Relaxed structures: Ag3Sn with Zn on 7 of 18 Ag sites and Al on 3 of 6 Sn sites

The cell and atoms relaxed within their starting symmetry. The learned potential PET-MAD chose the sites of any additives.

The crystal (Ag11Al3Sn3Zn7), relaxed in r2SCAN:
24
Lattice="6.8307 -0.0695 0.1534 3.072 6.7457 0.1317 0.7341 1.6178 8.9193" pbc="T T T"
Ag 4.377 5.002 0.432
Ag 2.058 3.075 0.658
Al 6.131 2.808 1.117
Zn 3.986 0.932 1.28
Zn 1.278 0.667 1.673
Al 8.994 5.477 2.17
Ag 6.287 5.268 2.562
Ag 3.995 3.396 2.744
Ag 6.006 1.274 3.382
Zn 8.075 3.11 3.375
Zn 3.938 5.899 4.013
Sn 3.058 0.963 4.137
Ag 8.18 5.626 4.841
Sn 5.918 3.886 5.103
Ag 3.108 3.549 5.562
Zn 0.932 1.977 5.797
Ag 5.047 1.443 6.428
Sn 3.302 6.195 6.921
Zn 6.191 6.343 6.874
Ag 7.877 4.274 7.5
Ag 5.038 3.974 7.943
Al 2.886 2.205 8.01
Ag 6.953 1.876 8.72
Zn 7.882 6.819 8.948
